Relaxed point defects in ScSbPt (F-43m)

Each is one defect in a periodic cell, named by the atoms that it adds and removes. Nearby atoms may have rearranged, and its site needn't be the most stable one. Unless it was free, the lattice is the bulk crystal's, which may come from another functional.

One interstitial Sc atom (Pt36Sb36Sc37, charge +3), relaxed in r2SCAN:
109
Lattice="0 -6.3521 12.7043 12.7043 0 6.3521 -6.3521 12.7043 0" pbc="T T T"
Pt 1.588 1.59 1.585
Pt -1.584 4.762 1.588
Sb 0 -0.003 3.157
Sc 3.188 -0.004 3.163
Sc -0.002 3.17 3.151
Sb 3.174 3.168 3.172
Sb -0.008 6.349 3.178
Sc -3.178 6.361 3.171
Sb -3.162 9.51 3.163
Sc 0.003 9.532 3.182
Sb 0 12.699 3.176
Pt 1.624 -1.616 4.732
Pt 1.606 4.781 4.746
Pt -1.584 1.589 4.836
Pt 4.761 1.586 4.765
Pt -1.58 7.939 4.77
Pt 4.761 7.941 4.762
Pt 1.591 11.117 4.765
Sc 0.112 -0.104 6.246
Sb 9.527 -0.006 6.343
Sb 0.055 3.24 6.291
Sb 6.345 9.521 6.349
Sb 3.191 -0.002 6.351
Sc 6.362 0.001 6.351
Sc 3.2 3.17 6.356
Sb 6.339 3.156 6.366
Sc 9.527 3.164 6.355
Sc 6.338 6.348 6.359
Sb 9.523 6.345 6.363
Sb -3.176 6.365 6.351
Sc 0.004 6.381 6.359
Sb 3.172 6.354 6.355
Sc -3.159 9.529 6.351
Sb 0.001 9.535 6.351
Sc 3.177 9.531 6.351
Pt 4.768 -1.579 7.945
Sc -1.587 1.577 7.939
Pt 1.517 1.587 7.939
Pt 7.948 1.584 7.946
Pt -1.586 4.707 7.943
Pt 4.753 4.762 7.94
Pt -4.759 7.943 7.944
Pt 1.587 7.948 7.941
Pt 7.942 7.942 7.931
Pt 4.766 11.121 7.938
Sc 0 -3.203 9.522
Sb 3.179 -3.172 9.522
Sc 6.352 -3.17 9.526
Sc 3.204 0.01 9.526
Sb 6.354 0.004 9.526
Sc 9.54 0.002 9.505
Sb 3.181 3.173 9.527
Sc 6.347 3.182 9.522
Sb 9.528 3.169 9.516
Sc -3.169 6.381 9.527
Sb -0.003 6.37 9.526
Sc 3.183 6.368 9.534
Sb 6.335 6.362 9.513
Sb 3.178 9.527 9.523
Sc 6.359 9.524 9.516
Sb 0.058 -0.066 9.589
Sb -3.238 3.237 9.583
Sc 0.097 3.285 9.629
Pt -1.591 1.587 11.045
Pt 1.607 -1.603 11.134
Pt 7.921 -1.602 11.1
Pt 4.764 1.587 11.121
Pt -4.78 4.782 11.133
Pt 1.616 4.799 11.147
Pt 7.913 4.796 11.088
Pt -1.589 7.948 11.115
Pt 4.765 7.953 11.119
Sb 9.468 -0.066 12.644
Sc 9.433 3.286 12.61
Sb -0.006 -3.184 12.697
Sc 3.18 -3.177 12.708
Sb 6.347 -3.179 12.708
Sc 9.533 -3.199 12.711
Sc -0.007 0.004 12.73
Sb 3.168 0.002 12.707
Sc 6.328 0.005 12.713
Sc -3.17 3.173 12.727
Sb -0.006 3.171 12.715
Sc 3.178 3.182 12.717
Sb 6.338 3.171 12.704
Sb -3.173 6.352 12.701
Sc 0.006 6.366 12.715
Sb 3.188 6.359 12.718
Sc 6.346 6.359 12.701
Sb 6.354 9.513 12.702
Pt 7.942 -4.758 14.296
Pt 4.761 -1.584 14.291
Pt 11.121 -1.52 14.294
Pt 1.582 1.587 14.293
Pt 8.011 1.587 14.294
Pt -1.584 4.765 14.287
Pt 4.77 4.759 14.299
Sc 6.341 -3.185 15.885
Sb 9.527 -3.195 15.878
Sc 3.172 0.005 15.878
Sb 6.332 -0.005 15.879
Sb 3.165 3.171 15.88
Sc 6.327 3.168 15.88
Sc 3.176 6.346 15.882
Sb 6.35 6.344 15.872
Sc 9.423 -0.107 15.987
Pt 11.121 -4.765 17.462
Pt 7.909 -1.621 17.5
Sc 12.701 -6.349 19.052

Pt in place of one Sc atom (Pt37Sb36Sc35, charge +3), relaxed in r2SCAN:
108
Lattice="0 -6.3521 12.7043 12.7043 0 6.3521 -6.3521 12.7043 0" pbc="T T T"
Pt 1.556 1.535 1.556
Pt -1.592 4.762 1.589
Sb 0.001 0.005 3.234
Sc 3.172 -0.027 3.175
Sc -0.024 3.165 3.173
Sb 3.159 3.158 3.162
Sc -3.174 6.347 3.181
Sb -0.004 6.348 3.177
Sb -3.168 9.521 3.186
Sc 0.001 9.521 3.176
Pt 4.745 1.585 4.746
Pt 1.591 -1.589 4.771
Pt -1.595 1.587 4.777
Pt 1.58 4.745 4.752
Pt -1.584 7.935 4.771
Pt 4.759 7.927 4.752
Pt 1.59 11.11 4.759
Sc 6.332 -0.001 6.345
Sb 9.483 -0.012 6.347
Sb 6.342 3.164 6.343
Sb 3.173 6.341 6.34
Sc 6.357 6.32 6.345
Sb -0.002 9.524 6.347
Sc 3.189 9.526 6.318
Sb 6.349 9.474 6.345
Sb -0.001 -3.175 6.355
Sc -0.009 -0.007 6.383
Sb 3.169 0 6.359
Sb -0.014 3.181 6.367
Sc 3.163 3.165 6.353
Sc 9.539 3.16 6.367
Sc -0.001 6.348 6.358
Sb 9.523 6.346 6.351
Sb -3.18 6.351 6.352
Sc -3.172 9.527 6.357
Pt 4.767 -1.586 7.94
Pt 1.578 1.592 7.947
Pt 7.941 1.583 7.934
Pt 4.763 4.757 7.93
Pt -4.764 7.942 7.944
Pt 7.944 7.938 7.942
Pt 1.612 7.955 7.933
Pt 4.844 11.183 7.875
Pt -1.611 4.763 7.964
Sc 0.019 -3.182 9.544
Sb 3.183 -3.165 9.522
Sc 6.365 -3.165 9.516
Sb -0.012 0.012 9.536
Sc 3.176 0.007 9.531
Sb 6.352 -0.002 9.526
Sc 9.542 0.024 9.519
Sc -0.003 3.189 9.541
Sb 3.176 3.173 9.524
Sc 6.349 3.171 9.524
Sb 9.514 3.179 9.533
Sc 3.19 6.348 9.509
Sb 6.35 6.344 9.518
Sc -3.182 6.383 9.542
Sb 0.013 6.364 9.522
Sc 6.389 9.532 9.516
Sb 3.208 9.557 9.494
Sb -3.211 3.208 9.563
Pt 1.587 -1.582 11.117
Pt 7.968 -1.592 11.1
Pt -1.615 1.614 11.118
Pt 4.77 1.584 11.116
Pt 1.596 4.771 11.109
Pt 7.938 4.764 11.117
Pt -1.577 7.946 11.115
Pt 4.768 7.965 11.087
Pt -4.832 4.836 11.192
Pt -0.002 -6.315 12.707
Sc 3.17 -3.185 12.684
Sb 6.373 -3.172 12.698
Sc 9.551 -3.174 12.701
Sb -0.002 -3.142 12.703
Sc -0.008 0.017 12.702
Sb 3.181 -0.003 12.702
Sc 6.36 -0.007 12.704
Sb 9.521 0.005 12.724
Sc -3.186 3.183 12.74
Sb 0.004 3.181 12.702
Sc 3.178 3.172 12.691
Sb 6.347 3.171 12.699
Sc 9.514 3.184 12.715
Sb -3.119 6.359 12.708
Sc 0.029 6.355 12.704
Sb 3.183 6.359 12.686
Sc 6.351 6.357 12.678
Pt 7.964 -4.761 14.299
Pt 4.756 -1.612 14.289
Pt 11.111 -1.602 14.319
Pt 1.586 1.583 14.287
Pt 7.937 1.6 14.318
Pt -1.584 4.764 14.296
Pt 4.763 4.763 14.282
Sb 6.354 6.341 15.829
Sc 6.355 -3.198 15.877
Sb 9.545 -3.203 15.895
Sc 3.165 -0.017 15.867
Sb 6.348 -0.019 15.876
Sc 9.522 -0.006 15.903
Sb 3.169 3.163 15.864
Sc 6.321 3.177 15.886
Sb 0.003 6.349 15.876
Sc 3.184 6.323 15.874
Pt 11.16 -4.833 17.5
Pt 7.952 -1.614 17.463

One interstitial Pt atom (Pt37Sb36Sc36, charge +3, atomic moments summing to 0.8 μB), relaxed in r2SCAN:
109
Lattice="0 -6.3521 12.7043 12.7043 0 6.3521 -6.3521 12.7043 0" pbc="T T T"
Pt 1.584 1.584 1.594
Pt -1.589 4.762 1.588
Sb 0.002 -0.002 3.178
Sc 3.187 -0.011 3.169
Sc 0.001 3.175 3.173
Sb 3.178 3.172 3.172
Sc -3.179 6.352 3.168
Sb -0.003 6.355 3.166
Sb -3.166 9.519 3.163
Sc 0.002 9.52 3.176
Pt 1.614 -1.609 4.742
Pt 1.615 4.791 4.732
Pt -1.588 1.589 4.78
Pt 4.772 1.58 4.76
Pt -1.584 7.927 4.765
Pt 4.757 7.946 4.766
Pt 1.589 11.114 4.765
Sb 0.006 -3.168 6.347
Sc 0.071 -0.035 6.318
Sb 3.199 -0.01 6.34
Sb 0.062 3.208 6.315
Sc 3.202 3.175 6.344
Sb -3.179 6.348 6.345
Sc 0.006 6.346 6.348
Sb 3.178 6.358 6.349
Sc -3.164 9.514 6.349
Sb 0.001 9.524 6.343
Sc 6.362 -0.009 6.351
Sb 9.524 0.004 6.35
Sc 12.692 0.006 6.359
Sb 6.347 3.171 6.357
Sc 9.525 3.17 6.357
Sc 6.345 6.35 6.352
Sc 3.174 9.525 6.354
Sb 6.343 9.532 6.353
Pt 4.772 -1.6 7.938
Pt -1.563 1.567 7.926
Pt 1.658 1.584 7.94
Pt 7.946 1.586 7.946
Pt -1.587 4.734 7.938
Pt 4.766 4.768 7.941
Pt -4.762 7.938 7.939
Pt 1.584 7.929 7.939
Pt 7.944 7.942 7.929
Pt 4.761 11.12 7.944
Sc 0.004 -3.184 9.531
Sb 3.181 -3.183 9.524
Sc 3.201 -0.019 9.531
Sb 6.35 0.002 9.522
Sc 9.526 -0.01 9.524
Sb 3.195 3.19 9.534
Sc 6.352 3.173 9.524
Sb 9.522 3.182 9.529
Sc -3.179 6.346 9.528
Sb 0.001 6.343 9.527
Sc 3.185 6.356 9.531
Sb 6.346 6.366 9.52
Sc -0.005 9.507 9.517
Sb 3.174 9.527 9.519
Sc 6.355 9.524 9.52
Sb 0.061 -0.024 9.566
Sb -3.239 3.206 9.552
Sc 0.067 3.2 9.561
Pt 1.618 -1.625 11.148
Pt 7.912 -1.621 11.085
Pt -1.588 1.589 11.102
Pt 4.764 1.584 11.115
Pt -4.793 4.797 11.141
Pt 1.61 4.779 11.133
Pt 7.922 4.782 11.101
Pt -1.587 7.924 11.11
Pt 4.768 7.953 11.12
Sb -0.004 -3.179 12.709
Sc 3.186 -3.2 12.711
Sb 6.346 -3.18 12.7
Sc 9.529 -3.177 12.703
Sc -0.001 -0.013 12.708
Sb 3.175 0.002 12.705
Sc 6.333 -0.013 12.699
Sb 9.464 -0.021 12.67
Sc -3.181 3.177 12.701
Sb 0.002 3.181 12.699
Sc 3.177 3.173 12.71
Sb 6.323 3.193 12.693
Sc 9.46 3.197 12.676
Sb -3.177 6.352 12.708
Sc 0.007 6.352 12.71
Sb 3.178 6.369 12.707
Sc 6.346 6.357 12.703
Pt 7.947 -4.757 14.295
Pt 4.761 -1.596 14.288
Pt 11.12 -1.563 14.293
Pt 1.582 1.588 14.285
Pt 7.866 1.592 14.293
Pt -1.582 4.756 14.285
Pt 4.759 4.773 14.294
Sc 6.349 -3.185 15.879
Sb 9.523 -3.164 15.883
Sc 3.179 0.004 15.871
Sb 6.325 -0.005 15.885
Sc 9.461 -0.024 15.91
Sb 3.167 3.182 15.876
Sc 6.327 3.182 15.887
Sb 0.003 6.352 15.874
Sc 3.175 6.352 15.883
Sb 6.344 6.363 15.878
Pt 11.114 -4.755 17.466
Pt 7.92 -1.603 17.483
Sb 9.522 -0.002 19.051

Sb in place of one Pt atom (Pt35Sb37Sc36, charge +4, atomic moments summing to 0.7 μB), relaxed in r2SCAN:
108
Lattice="0 -6.3521 12.7043 12.7043 0 6.3521 -6.3521 12.7043 0" pbc="T T T"
Sb 1.592 1.54 1.568
Pt -1.595 4.776 1.6
Sc -3.177 6.347 3.182
Sb 0.001 6.38 3.175
Sb -3.178 9.498 3.171
Sc 0.006 9.536 3.185
Sb -0.153 -0.167 3.321
Sc 3.304 -0.104 3.306
Sc -0.079 3.28 3.265
Sb 3.356 3.339 3.357
Pt 1.596 -1.588 4.763
Pt -1.577 1.584 4.757
Pt 4.788 1.576 4.794
Pt 1.577 4.781 4.782
Pt -1.586 7.945 4.761
Pt 4.765 7.946 4.764
Pt 1.588 11.116 4.766
Sb 9.491 -0.003 6.348
Sc -3.177 3.177 6.346
Sb -3.175 6.343 6.33
Sc -3.167 9.526 6.344
Sc 3.167 9.524 6.35
Sb 6.349 9.493 6.349
Sc 0.012 0.009 6.402
Sb 3.174 -0.001 6.388
Sc 6.352 -0.013 6.367
Sb 0 3.175 6.373
Sc 3.177 3.181 6.409
Sb 6.35 3.184 6.366
Sc 9.479 3.172 6.353
Sc 6.345 6.344 6.354
Sc -0.006 6.366 6.357
Sb 3.177 6.364 6.365
Sb -0.007 9.527 6.351
Pt 4.761 -1.592 7.945
Pt 7.924 1.585 7.945
Pt -1.587 4.766 7.934
Pt 4.76 4.767 7.946
Pt -4.76 7.943 7.916
Pt 1.581 7.945 7.941
Pt 7.942 7.923 7.94
Pt 4.759 11.113 7.938
Pt 1.591 1.593 7.958
Sc 0.002 -3.177 9.474
Sb 3.17 -3.181 9.502
Sc 6.349 -3.175 9.526
Sb -0.01 0.01 9.531
Sc 3.184 0.009 9.536
Sb 6.332 -0.007 9.533
Sc 9.474 0.004 9.521
Sb -3.17 3.167 9.514
Sc 0.001 3.184 9.539
Sb 3.175 3.18 9.545
Sc 6.342 3.176 9.535
Sb 9.504 3.168 9.523
Sb 0 6.345 9.521
Sb 6.348 6.332 9.527
Sc -3.185 6.357 9.469
Sc 3.174 6.355 9.528
Sb 3.159 9.515 9.533
Sc 6.359 9.47 9.519
Pt 1.603 -1.572 11.108
Pt 7.936 -1.587 11.116
Pt -1.59 1.591 11.12
Pt 4.764 1.593 11.122
Pt -4.765 4.764 11.11
Pt 1.59 4.773 11.119
Pt 7.944 4.758 11.111
Pt -1.597 7.936 11.123
Pt 4.767 7.937 11.108
Sb -0.186 -3.012 12.517
Sc 3.273 -3.061 12.615
Sb -3.035 6.19 12.554
Sb 6.372 -3.176 12.705
Sc 9.538 -3.175 12.696
Sc 0.007 0.045 12.711
Sb 3.175 0.033 12.708
Sc 6.359 0.015 12.699
Sb 9.518 -0.007 12.704
Sc -3.181 3.122 12.712
Sb 0.006 3.182 12.697
Sc 3.185 3.192 12.706
Sb 6.353 3.175 12.7
Sc 6.357 6.344 12.686
Sc 0.054 6.364 12.714
Sb 3.189 6.353 12.698
Sb 6.342 9.519 12.692
Pt 7.955 -4.76 14.292
Pt 4.783 -1.567 14.285
Pt 11.121 -1.581 14.286
Pt 1.591 1.609 14.297
Pt 7.944 1.594 14.288
Pt -1.587 4.769 14.297
Pt 4.771 4.767 14.287
Sb 6.351 6.351 15.839
Sc 6.403 -3.171 15.885
Sb 9.525 -3.166 15.866
Sc 3.18 0.049 15.885
Sb 6.364 0.014 15.884
Sc 9.53 0.003 15.877
Sb 3.181 3.189 15.881
Sc 6.352 3.174 15.869
Sc 3.178 6.342 15.868
Sb 0.031 6.356 15.884
Pt 11.097 -4.779 17.444
Pt 7.94 -1.583 17.47
Sc 6.226 6.237 18.928
Sb 9.519 -0.006 19.047

One Sc vacancy (Pt36Sb36Sc35, charge -3), relaxed in r2SCAN:
107
Lattice="0 -6.3521 12.7043 12.7043 0 6.3521 -6.3521 12.7043 0" pbc="T T T"
Pt -1.581 4.766 1.584
Pt 1.666 1.664 1.663
Sb 0.001 -0.005 3.063
Sc 3.17 0.007 3.164
Sc 0.01 3.164 3.16
Sb 3.194 3.193 3.193
Sb -0.003 6.341 3.173
Sc -3.175 6.355 3.176
Sc 3.18 6.364 3.18
Sb -3.18 9.526 3.173
Sc 0.001 9.531 3.175
Sb -0.004 12.7 3.175
Pt 1.588 -1.582 4.764
Pt -1.578 1.587 4.758
Pt 4.781 1.599 4.774
Pt 1.598 4.776 4.773
Pt -1.585 7.94 4.767
Pt 4.77 7.948 4.773
Pt 1.59 11.123 4.769
Sc 0.006 0 6.314
Sb 3.186 -0.003 6.34
Sb 9.636 -0.002 6.35
Sc -3.171 3.176 6.344
Sb 0.004 3.169 6.339
Sc 9.544 3.171 6.345
Sb 9.526 6.35 6.35
Sb 0.004 9.526 6.35
Sc 6.394 0.007 6.353
Sc 3.188 3.183 6.354
Sb 6.361 3.186 6.353
Sb -3.18 6.349 6.357
Sc 0.002 6.354 6.353
Sb 3.177 6.36 6.357
Sc 6.356 6.392 6.357
Sc -3.176 9.531 6.352
Sc 3.19 9.545 6.362
Sb 6.35 9.632 6.353
Pt 4.771 -1.584 7.938
Pt 1.596 1.589 7.933
Pt 7.946 1.592 7.938
Pt -1.579 4.758 7.931
Pt 4.767 4.774 7.948
Pt -4.768 7.937 7.942
Pt 7.937 7.943 7.94
Pt 1.578 7.933 7.951
Pt 4.689 11.041 8.019
Sc -0.006 -3.189 9.538
Sb 3.171 -3.182 9.524
Sc 6.344 -3.177 9.531
Sb 0 -0.014 9.511
Sc 3.178 -0.004 9.524
Sb 6.355 0.002 9.522
Sc 9.545 -0.001 9.514
Sb -3.161 3.153 9.506
Sc 0.002 3.169 9.524
Sb 3.172 3.173 9.526
Sc 6.361 3.184 9.53
Sb 9.53 3.175 9.524
Sc -3.191 6.347 9.544
Sb -0.015 6.342 9.531
Sc 3.172 6.353 9.539
Sb 6.349 6.358 9.538
Sb 3.153 9.507 9.546
Sc 6.347 9.542 9.521
Pt -4.688 4.687 11.042
Pt 1.585 -1.589 11.115
Pt 7.927 -1.588 11.119
Pt -1.578 1.576 11.106
Pt 4.762 1.594 11.114
Pt 1.581 4.76 11.119
Pt 7.939 4.769 11.123
Pt -1.594 7.936 11.122
Pt 4.755 7.933 11.132
Sb -0.002 -3.29 12.701
Sc 3.161 -3.189 12.709
Sb 6.334 -3.178 12.701
Sc 9.521 -3.174 12.704
Sc 0.001 -0.038 12.7
Sb 3.169 -0.01 12.698
Sc 6.349 0.007 12.7
Sb 9.524 -0.003 12.686
Sc -3.187 3.186 12.698
Sb -0.012 3.16 12.702
Sc 3.172 3.178 12.712
Sb 6.345 3.178 12.708
Sb -3.29 6.345 12.705
Sb 3.159 6.345 12.714
Sc -0.038 6.351 12.708
Sc 6.348 6.354 12.745
Sb 6.35 9.524 12.7
Pt 7.924 -4.757 14.286
Pt 4.768 -1.572 14.295
Pt 11.112 -1.58 14.275
Pt 1.586 1.584 14.291
Pt 7.945 1.586 14.278
Pt -1.588 4.766 14.289
Pt 4.764 4.769 14.298
Sc 6.353 -3.166 15.881
Sb 9.506 -3.16 15.859
Sb 6.348 0.013 15.877
Sc 9.53 0.003 15.872
Sb 3.171 3.173 15.882
Sc 6.358 3.192 15.894
Sc 3.186 6.362 15.896
Sb 6.346 6.348 15.989
Pt 11.041 -4.684 17.394
Pt 7.935 -1.569 17.463

Sc in place of one Sb atom (Pt36Sb35Sc37, charge -2), relaxed in r2SCAN:
108
Lattice="0 -6.3521 12.7043 12.7043 0 6.3521 -6.3521 12.7043 0" pbc="T T T"
Pt 1.623 1.628 1.627
Pt -1.599 4.787 1.576
Sb 0.003 0.001 3.162
Sc 3.174 0.003 3.178
Sb 6.346 -0.008 3.188
Sc 0.007 3.182 3.175
Sc 3.179 3.174 3.178
Sc -3.165 6.367 3.176
Sb -0.001 6.354 3.189
Sb -3.182 9.538 3.178
Sc 0 9.528 3.171
Pt 4.729 1.625 4.728
Pt 1.628 4.728 4.726
Pt 1.572 -1.598 4.786
Pt -1.594 1.578 4.78
Pt 4.781 7.949 4.773
Pt -1.597 7.957 4.778
Pt 1.595 11.101 4.771
Sb 9.526 -0.012 6.349
Sb 0.001 3.189 6.35
Sc 3.18 3.178 6.349
Sb 6.353 3.158 6.346
Sb 3.163 6.347 6.348
Sc 6.354 6.352 6.348
Sc 0.002 0.007 6.354
Sb 3.188 -0.002 6.354
Sc 6.368 -0.013 6.367
Sc -3.162 3.183 6.352
Sc 9.532 3.185 6.352
Sb -3.181 6.358 6.357
Sc -0.009 6.368 6.363
Sc -3.183 9.54 6.37
Sb -0.004 9.525 6.359
Sc 3.182 9.513 6.354
Sb 6.351 9.524 6.352
Pt 7.958 1.583 7.946
Pt -1.594 4.778 7.947
Pt 7.942 7.95 7.941
Pt 4.762 11.109 7.935
Pt 4.773 -1.592 7.958
Pt 1.574 1.578 7.954
Pt 4.786 4.781 7.952
Pt -4.772 7.941 7.95
Pt 1.583 7.944 7.951
Sc -0.012 -3.172 9.538
Sb 3.169 -3.18 9.541
Sc 6.357 -3.178 9.546
Sb -0.014 -0.003 9.524
Sc 3.172 0.004 9.531
Sb 6.358 -0.002 9.526
Sc 9.546 0.001 9.532
Sb -3.182 3.176 9.523
Sc -0.002 3.177 9.52
Sb 3.178 3.175 9.512
Sc 6.371 3.186 9.519
Sb 9.541 3.177 9.528
Sb -0.002 6.347 9.528
Sc -3.18 6.355 9.541
Sc 3.183 6.355 9.521
Sb 6.36 6.356 9.528
Sb 3.176 9.524 9.528
Sc 6.351 9.536 9.534
Pt 1.568 -1.573 11.105
Pt 7.951 -1.58 11.115
Pt -1.59 1.592 11.112
Pt 4.779 1.6 11.101
Pt -4.775 4.759 11.108
Pt 1.591 4.764 11.108
Pt 7.95 4.775 11.118
Pt -1.577 7.926 11.11
Pt 4.768 7.939 11.12
Sb -0.007 -3.194 12.706
Sc 3.171 -3.176 12.71
Sb 6.349 -3.169 12.705
Sc 9.523 -3.18 12.703
Sb 12.693 -3.181 12.712
Sb -3.179 0.008 12.702
Sc 0.003 0.002 12.706
Sb 3.188 -0.006 12.696
Sc 6.364 0.013 12.692
Sb 9.528 -0.004 12.705
Sc -3.175 3.184 12.7
Sb -0.003 3.173 12.691
Sc 3.177 3.169 12.691
Sb 6.356 3.175 12.693
Sb 3.173 6.339 12.693
Sb -3.199 6.351 12.709
Sc -0.004 6.353 12.705
Sc 6.354 6.353 12.706
Pt 7.953 -4.784 14.277
Pt 4.727 -1.629 14.329
Pt 11.109 -1.587 14.295
Pt 1.578 1.603 14.273
Pt 7.948 1.596 14.281
Pt -1.576 4.752 14.277
Pt 4.766 4.757 14.283
Sc 6.35 -3.178 15.879
Sb 9.513 -3.185 15.876
Sc 3.177 -0.005 15.876
Sb 6.349 -0.008 15.862
Sc 9.521 0.005 15.88
Sb 3.175 3.157 15.874
Sc 6.352 3.165 15.876
Sc 3.168 6.338 15.873
Sb 6.34 6.341 15.876
Pt 11.103 -4.775 17.461
Pt 7.954 -1.572 17.479
Sc 6.34 6.342 19.046

One Pt vacancy (Pt35Sb36Sc36, charge -2), relaxed in r2SCAN:
107
Lattice="0 -6.3521 12.7043 12.7043 0 6.3521 -6.3521 12.7043 0" pbc="T T T"
Sc 0.115 0.121 0.122
Pt -1.591 4.773 1.596
Sb 0.031 0.036 3.136
Sc 3.066 0.117 3.062
Sc 0.116 3.063 3.059
Sb 3.141 3.128 3.129
Sb 6.335 -0.003 3.171
Sb 0 6.333 3.171
Sc 3.172 6.329 3.169
Sc -3.167 6.354 3.174
Sb -3.181 9.538 3.174
Sc -0.004 9.53 3.172
Pt 1.594 -1.59 4.771
Pt -1.592 1.6 4.772
Pt 4.772 1.582 4.769
Pt 1.584 4.771 4.77
Pt -1.586 7.941 4.769
Pt 4.764 7.938 4.761
Pt 1.591 11.118 4.763
Sc 0.007 0.006 6.335
Sb 3.174 0 6.338
Sc 6.353 0.007 6.346
Sc -3.167 3.179 6.35
Sb -0.002 3.172 6.337
Sc 3.173 3.172 6.329
Sb 6.351 3.172 6.345
Sc 0.004 6.346 6.347
Sb 3.172 6.346 6.345
Sc 6.356 6.355 6.35
Sb 9.543 -0.002 6.351
Sc 9.552 3.174 6.356
Sb 9.528 6.348 6.351
Sb -3.18 6.351 6.356
Sc -3.181 9.538 6.35
Sb -0.001 9.523 6.35
Sc 3.185 9.535 6.354
Sb 6.35 9.535 6.352
Pt 4.77 -1.585 7.94
Pt 1.586 1.593 7.946
Pt 7.943 1.592 7.939
Pt -1.59 4.77 7.945
Pt 4.765 4.766 7.937
Pt -4.765 7.942 7.938
Pt 1.589 7.941 7.943
Pt 7.943 7.937 7.94
Pt 4.762 11.114 7.933
Sb 3.172 -3.181 9.538
Sc 6.348 -3.174 9.534
Sb -0.003 -0.004 9.522
Sc 3.173 -0.005 9.529
Sb 6.356 -0.002 9.523
Sc 9.553 0.01 9.523
Sb -3.182 3.176 9.531
Sc -0.002 3.179 9.529
Sb 3.172 3.173 9.521
Sc 6.359 3.179 9.524
Sb 9.545 3.172 9.523
Sb -0.007 6.351 9.53
Sc 3.179 6.354 9.528
Sb 6.351 6.353 9.525
Sb 3.177 9.529 9.524
Sc 6.363 9.552 9.526
Sc 0.006 -3.176 9.551
Sc -3.185 6.359 9.554
Pt 1.595 -1.579 11.108
Pt 7.944 -1.583 11.115
Pt -1.589 1.589 11.116
Pt 4.768 1.59 11.113
Pt -4.77 4.761 11.116
Pt 1.586 4.768 11.118
Pt 7.944 4.766 11.117
Pt 4.764 7.945 11.117
Pt -1.583 7.951 11.111
Sb 0.032 -3.218 12.744
Sb 6.333 -3.18 12.702
Sc 9.529 -3.171 12.705
Sb 12.702 -3.176 12.706
Sc 0.006 -0.02 12.705
Sb 3.171 -0.02 12.7
Sc 6.349 -0.003 12.705
Sb 9.529 0 12.7
Sc -3.181 3.196 12.71
Sb -0.007 3.168 12.703
Sc 3.175 3.173 12.702
Sb 6.35 3.172 12.702
Sb 3.168 6.349 12.702
Sb -3.213 6.386 12.744
Sc -0.021 6.359 12.712
Sc 6.352 6.357 12.709
Sc 3.063 -3.287 12.821
Pt 7.942 -4.761 14.29
Pt 4.773 -1.58 14.282
Pt 11.116 -1.584 14.293
Pt 1.588 1.592 14.289
Pt 7.942 1.59 14.293
Pt -1.583 4.759 14.3
Pt 4.762 4.764 14.291
Sc 6.336 -3.18 15.875
Sb 9.525 -3.183 15.88
Sb 6.347 -0.007 15.875
Sc 9.53 0.001 15.883
Sb 3.171 3.164 15.876
Sc 6.356 3.185 15.889
Sb 6.349 6.349 15.893
Sc 3.181 6.358 15.885
Pt 11.114 -4.77 17.463
Pt 7.942 -1.588 17.468
